Relaxed surfaces of NbScHf17Te18Be18 (Pmm2)

Miller indices refer to the conventional cell with roughly a = 11.1 Å, b = 11.1 Å, c = 9.3 Å. A slab's termination, or an adsorbate's site, needn't be the most stable one. Unless it was free, the lattice is the bulk crystal's, which may come from another functional.

A (001) slab (36 Be, 34 Hf, 2 Nb, 2 Sc and 36 Te atoms), relaxed in RPBE with the first 56 atoms held:
110
Lattice="15.8361 0 0 -0.0893 15.8359 0 0 0 22.4285" pbc="T T F"
Nb 0 0 6.571
Nb 7.873 7.918 6.571
Te 2.655 0.001 7.724
Te 13.181 -0.001 7.724
Te -0.014 2.655 7.724
Te 7.887 5.263 7.724
Te 5.219 7.917 7.724
Te 10.528 7.919 7.724
Te 7.86 10.573 7.724
Te -0.076 13.181 7.724
Te 7.918 0 7.763
Te 5.273 2.63 7.77
Te 10.546 2.643 7.779
Te 2.6 5.288 7.77
Te 13.163 5.275 7.779
Te -0.045 7.918 7.763
Te 13.146 10.548 7.77
Te 2.584 10.561 7.779
Te 5.2 13.193 7.779
Te 10.474 13.206 7.77
Sc 0 0 9.349
Sc 7.873 7.918 9.349
Hf 5.289 -0.001 9.354
Hf 10.547 0.001 9.354
Hf 7.904 2.629 9.354
Hf 13.184 2.637 9.387
Hf 2.64 2.655 9.353
Hf -0.03 5.289 9.354
Hf 5.233 5.263 9.353
Hf 10.525 5.281 9.387
Hf 2.584 7.919 9.354
Hf 13.163 7.917 9.354
Hf -0.059 10.547 9.354
Hf 5.222 10.555 9.387
Hf 10.514 10.573 9.353
Hf 2.562 13.199 9.387
Hf 7.843 13.207 9.354
Hf 13.107 13.181 9.353
Be 2.619 0.012 10.186
Be 7.918 0 10.171
Be -0.003 2.619 10.186
Be 5.266 2.637 10.181
Be 10.545 2.642 10.189
Be 2.608 5.281 10.181
Be 7.876 5.299 10.186
Be 13.164 5.276 10.189
Be -0.045 7.918 10.171
Be 5.255 7.906 10.186
Be 10.492 7.93 10.186
Be 7.871 10.537 10.186
Be 2.583 10.56 10.189
Be 13.139 10.555 10.181
Be 5.201 13.194 10.189
Be 10.481 13.199 10.181
Be 15.75 13.217 10.186
Be 13.128 15.824 10.186
Be 3.952 1.32 11.189
Be 9.23 1.32 11.199
Be 14.508 1.321 11.227
Be 1.298 3.96 11.189
Be 6.576 3.958 11.189
Be 11.855 3.959 11.213
Be 3.921 6.598 11.189
Be 9.202 6.597 11.227
Be 14.479 6.598 11.199
Be 1.268 9.238 11.199
Be 6.545 9.239 11.227
Be 11.826 9.238 11.189
Be 3.892 11.877 11.213
Be 9.171 11.878 11.189
Be 14.449 11.876 11.189
Be 1.239 14.515 11.227
Be 6.516 14.516 11.199
Be 11.794 14.516 11.189
Hf 6.589 1.321 12.028
Hf 11.877 1.314 12.024
Hf 3.937 3.959 12.019
Hf 9.21 3.967 12.024
Hf 14.5 3.951 12.024
Hf 1.284 6.596 12.028
Hf 11.832 6.604 12.024
Hf 3.915 9.232 12.024
Hf 14.463 9.239 12.028
Hf 1.247 11.885 12.024
Hf 6.537 11.869 12.024
Hf 11.81 11.877 12.019
Hf 3.869 14.522 12.024
Hf 9.158 14.514 12.028
Hf 1.329 1.337 12.07
Hf 6.544 6.581 12.07
Hf 9.203 9.255 12.07
Hf 14.418 14.499 12.07
Te 3.955 1.317 13.611
Te 9.23 1.319 13.608
Te 14.515 1.314 13.633
Te 1.294 3.963 13.611
Te 6.579 3.955 13.611
Te 11.855 3.959 13.62
Te 3.918 6.601 13.611
Te 9.195 6.604 13.633
Te 14.48 6.599 13.608
Te 1.267 9.237 13.608
Te 6.552 9.232 13.633
Te 11.829 9.235 13.611
Te 3.892 11.877 13.62
Te 9.168 11.881 13.611
Te 14.453 11.873 13.611
Te 1.232 14.522 13.633
Te 6.517 14.517 13.608
Te 11.791 14.519 13.611

A (001) slab (36 Be, 34 Hf, 2 Nb, 2 Sc and 36 Te atoms), relaxed in RPBE with the first 72 atoms held:
110
Lattice="15.8361 0 0 -0.0893 15.8359 0 0 0 22.4285" pbc="T T F"
Te 3.956 1.316 6.322
Te 9.23 1.32 6.326
Te 14.515 1.314 6.294
Te 1.294 3.964 6.322
Te 6.58 3.954 6.322
Te 11.855 3.959 6.311
Te 3.917 6.602 6.322
Te 9.195 6.604 6.294
Te 14.479 6.598 6.326
Te 1.268 9.237 6.326
Te 6.552 9.232 6.294
Te 11.83 9.234 6.322
Te 3.892 11.877 6.311
Te 9.167 11.882 6.322
Te 14.453 11.872 6.322
Te 1.232 14.522 6.294
Te 6.517 14.516 6.326
Te 11.791 14.52 6.322
Hf 1.331 1.338 7.858
Hf 6.589 1.321 7.902
Hf 11.879 1.314 7.907
Hf 14.5 3.95 7.907
Hf 3.937 3.959 7.911
Hf 9.209 3.968 7.907
Hf 1.284 6.597 7.902
Hf 6.543 6.58 7.858
Hf 11.831 6.604 7.907
Hf 3.916 9.232 7.907
Hf 14.463 9.239 7.902
Hf 9.204 9.256 7.858
Hf 1.247 11.886 7.907
Hf 6.537 11.868 7.907
Hf 11.81 11.877 7.911
Hf 3.868 14.522 7.907
Hf 9.158 14.515 7.902
Hf 14.416 14.497 7.858
Be 3.952 1.323 8.747
Be 9.231 1.321 8.738
Be 14.523 1.306 8.696
Be 1.3 3.96 8.747
Be 6.573 3.958 8.747
Be 11.855 3.959 8.72
Be 3.921 6.595 8.747
Be 9.187 6.612 8.696
Be 14.478 6.597 8.738
Be 1.269 9.239 8.738
Be 6.56 9.224 8.696
Be 11.826 9.241 8.747
Be 3.892 11.877 8.72
Be 9.174 11.878 8.747
Be 14.446 11.876 8.747
Be 1.224 14.53 8.696
Be 6.515 14.515 8.738
Be 11.795 14.513 8.747
Be 2.619 0.012 9.743
Be -0.003 2.619 9.743
Be 5.266 2.637 9.747
Be 10.545 2.642 9.74
Be 2.608 5.281 9.747
Be 7.876 5.299 9.743
Be 13.164 5.276 9.74
Be 5.255 7.906 9.743
Be 10.492 7.93 9.743
Be 7.871 10.537 9.743
Be 2.583 10.56 9.74
Be 13.139 10.555 9.747
Be 5.201 13.194 9.74
Be 10.481 13.199 9.747
Be 15.75 13.217 9.743
Be 13.128 15.824 9.743
Be 7.918 0 9.757
Be -0.045 7.918 9.757
Sc 0 0 10.548
Sc 7.873 7.918 10.548
Hf 5.296 0 10.575
Hf 10.54 0 10.575
Hf 7.903 2.622 10.575
Hf 13.174 2.648 10.556
Hf 2.644 2.659 10.574
Hf -0.03 5.296 10.575
Hf 5.229 5.259 10.574
Hf 10.536 5.27 10.556
Hf 2.578 7.918 10.575
Hf 13.169 7.918 10.575
Hf -0.059 10.54 10.575
Hf 5.211 10.566 10.556
Hf 10.518 10.577 10.574
Hf 2.573 13.188 10.556
Hf 7.844 13.214 10.575
Hf 13.103 13.177 10.574
Te 2.656 0 12.201
Te 7.918 0 12.169
Te 13.18 0 12.201
Te 5.273 2.63 12.16
Te 10.544 2.641 12.153
Te -0.015 2.656 12.201
Te 2.6 5.288 12.16
Te 7.888 5.262 12.201
Te 13.166 5.277 12.153
Te -0.045 7.918 12.169
Te 5.217 7.917 12.201
Te 10.53 7.918 12.201
Te 13.146 10.548 12.16
Te 2.581 10.559 12.153
Te 7.859 10.574 12.201
Te -0.075 13.179 12.201
Te 5.203 13.195 12.153
Te 10.474 13.206 12.16
Nb 0 0 13.343
Nb 7.873 7.918 13.343

A (001) slab with C added as an adsorbate (36 Be, 1 C, 34 Hf, 2 Nb, 2 Sc and 36 Te atoms, net moment 0.2 μB), relaxed in RPBE with the first 56 atoms held:
111
Lattice="15.8361 0 0 -0.0893 15.8359 0 0 0 22.4285" pbc="T T F"
Nb 0 0 6.571
Nb 7.873 7.918 6.571
Te 2.655 0.001 7.724
Te 13.181 -0.001 7.724
Te -0.014 2.655 7.724
Te 7.887 5.263 7.724
Te 5.219 7.917 7.724
Te 10.528 7.919 7.724
Te 7.86 10.573 7.724
Te -0.076 13.181 7.724
Te 7.918 0 7.763
Te 5.273 2.63 7.77
Te 10.546 2.643 7.779
Te 2.6 5.288 7.77
Te 13.163 5.275 7.779
Te -0.045 7.918 7.763
Te 13.146 10.548 7.77
Te 2.584 10.561 7.779
Te 5.2 13.193 7.779
Te 10.474 13.206 7.77
Sc 0 0 9.349
Sc 7.873 7.918 9.349
Hf 5.289 -0.001 9.354
Hf 10.547 0.001 9.354
Hf 7.904 2.629 9.354
Hf 13.184 2.637 9.387
Hf 2.64 2.655 9.353
Hf -0.03 5.289 9.354
Hf 5.233 5.263 9.353
Hf 10.525 5.281 9.387
Hf 2.584 7.919 9.354
Hf 13.163 7.917 9.354
Hf -0.059 10.547 9.354
Hf 5.222 10.555 9.387
Hf 10.514 10.573 9.353
Hf 2.562 13.199 9.387
Hf 7.843 13.207 9.354
Hf 13.107 13.181 9.353
Be 2.619 0.012 10.186
Be 7.918 0 10.171
Be -0.003 2.619 10.186
Be 5.266 2.637 10.181
Be 10.545 2.642 10.189
Be 2.608 5.281 10.181
Be 7.876 5.299 10.186
Be 13.164 5.276 10.189
Be -0.045 7.918 10.171
Be 5.255 7.906 10.186
Be 10.492 7.93 10.186
Be 7.871 10.537 10.186
Be 2.583 10.56 10.189
Be 13.139 10.555 10.181
Be 5.201 13.194 10.189
Be 10.481 13.199 10.181
Be 15.75 13.217 10.186
Be 13.128 15.824 10.186
Be 3.954 1.319 11.187
Be 9.232 1.321 11.199
Be 14.508 1.321 11.224
Be 6.578 3.949 11.202
Be 1.296 3.961 11.187
Be 11.841 3.972 11.211
Be 3.912 6.6 11.202
Be 14.478 6.597 11.199
Be 1.269 9.239 11.199
Be 11.835 9.235 11.202
Be 3.905 11.864 11.211
Be 9.169 11.887 11.202
Be 14.451 11.875 11.187
Be 1.239 14.515 11.224
Be 6.515 14.515 11.199
Be 11.793 14.517 11.187
Be 9.134 6.664 11.334
Be 6.614 9.171 11.334
C 7.874 7.917 11.4
Hf 6.59 1.314 12.032
Hf 11.877 1.317 12.02
Hf 3.934 3.957 12.027
Hf 9.214 3.969 12.048
Hf 14.497 3.952 12.02
Hf 1.277 6.598 12.032
Hf 11.83 6.599 12.048
Hf 3.917 9.237 12.048
Hf 14.47 9.238 12.032
Hf 1.249 11.884 12.02
Hf 6.532 11.867 12.048
Hf 11.812 11.879 12.027
Hf 3.87 14.519 12.02
Hf 9.156 14.522 12.032
Hf 1.327 1.335 12.067
Hf 14.419 14.501 12.067
Hf 6.482 6.519 12.155
Hf 9.265 9.317 12.155
Te 3.943 1.307 13.606
Te 9.234 1.322 13.608
Te 14.521 1.308 13.625
Te 6.565 3.889 13.637
Te 11.894 3.92 13.613
Te 1.284 3.952 13.606
Te 3.851 6.588 13.637
Te 14.477 6.595 13.608
Te 1.27 9.242 13.608
Te 11.895 9.249 13.637
Te 3.853 11.916 13.613
Te 9.181 11.948 13.637
Te 14.462 11.886 13.606
Te 1.224 14.53 13.625
Te 6.513 14.514 13.608
Te 11.802 14.53 13.606
Te 9.33 6.47 13.802
Te 6.416 9.367 13.801

A (001) slab with C added as an adsorbate (36 Be, 1 C, 34 Hf, 2 Nb, 2 Sc and 36 Te atoms, net moment 0.2 μB), relaxed in RPBE with the first 56 atoms held:
111
Lattice="15.8361 0 0 -0.0893 15.8359 0 0 0 22.4285" pbc="T T F"
Nb 0 0 6.571
Nb 7.873 7.918 6.571
Te 2.655 0.001 7.724
Te 13.181 -0.001 7.724
Te -0.014 2.655 7.724
Te 7.887 5.263 7.724
Te 5.219 7.917 7.724
Te 10.528 7.919 7.724
Te 7.86 10.573 7.724
Te -0.076 13.181 7.724
Te 7.918 0 7.763
Te 5.273 2.63 7.77
Te 10.546 2.643 7.779
Te 2.6 5.288 7.77
Te 13.163 5.275 7.779
Te -0.045 7.918 7.763
Te 13.146 10.548 7.77
Te 2.584 10.561 7.779
Te 5.2 13.193 7.779
Te 10.474 13.206 7.77
Sc 0 0 9.349
Sc 7.873 7.918 9.349
Hf 5.289 -0.001 9.354
Hf 10.547 0.001 9.354
Hf 7.904 2.629 9.354
Hf 13.184 2.637 9.387
Hf 2.64 2.655 9.353
Hf -0.03 5.289 9.354
Hf 5.233 5.263 9.353
Hf 10.525 5.281 9.387
Hf 2.584 7.919 9.354
Hf 13.163 7.917 9.354
Hf -0.059 10.547 9.354
Hf 5.222 10.555 9.387
Hf 10.514 10.573 9.353
Hf 2.562 13.199 9.387
Hf 7.843 13.207 9.354
Hf 13.107 13.181 9.353
Be 2.619 0.012 10.186
Be 7.918 0 10.171
Be -0.003 2.619 10.186
Be 5.266 2.637 10.181
Be 10.545 2.642 10.189
Be 2.608 5.281 10.181
Be 7.876 5.299 10.186
Be 13.164 5.276 10.189
Be -0.045 7.918 10.171
Be 5.255 7.906 10.186
Be 10.492 7.93 10.186
Be 7.871 10.537 10.186
Be 2.583 10.56 10.189
Be 13.139 10.555 10.181
Be 5.201 13.194 10.189
Be 10.481 13.199 10.181
Be 15.75 13.217 10.186
Be 13.128 15.824 10.186
Be 3.952 1.32 11.188
Be 9.23 1.315 11.198
Be 14.506 1.324 11.224
Be 1.298 3.96 11.188
Be 6.577 3.954 11.186
Be 11.855 3.96 11.215
Be 3.917 6.599 11.186
Be 9.203 6.589 11.241
Be 14.468 6.608 11.196
Be 1.263 9.237 11.198
Be 6.537 9.24 11.241
Be 3.894 11.877 11.215
Be 14.463 11.876 11.199
Be 1.242 14.513 11.224
Be 6.526 14.505 11.196
Be 11.794 14.53 11.199
Be 11.77 9.292 11.319
Be 9.225 11.822 11.319
C 10.492 10.551 11.367
Hf 6.589 1.321 12.025
Hf 11.875 1.322 12.025
Hf 3.939 3.961 12.019
Hf 9.211 3.954 12.026
Hf 14.5 3.952 12.02
Hf 1.284 6.596 12.025
Hf 11.835 6.601 12.049
Hf 3.902 9.233 12.026
Hf 1.255 11.882 12.025
Hf 6.534 11.872 12.049
Hf 3.87 14.522 12.02
Hf 1.326 1.333 12.069
Hf 6.539 6.576 12.074
Hf 14.457 9.237 12.052
Hf 11.898 11.965 12.141
Hf 9.155 14.509 12.052
Hf 14.414 14.496 12.073
Hf 9.124 9.175 12.23
Te 3.946 1.322 13.606
Te 9.225 1.315 13.607
Te 14.524 1.321 13.627
Te 6.569 3.944 13.605
Te 1.3 3.954 13.606
Te 11.859 3.958 13.623
Te 3.907 6.591 13.605
Te 14.514 6.563 13.598
Te 1.263 9.233 13.607
Te 3.891 11.881 13.623
Te 14.512 11.881 13.64
Te 1.24 14.531 13.627
Te 6.481 14.551 13.598
Te 11.799 14.579 13.64
Te 9.181 6.531 13.664
Te 6.479 9.218 13.664
Te 11.935 9.099 13.786
Te 9.032 11.986 13.786
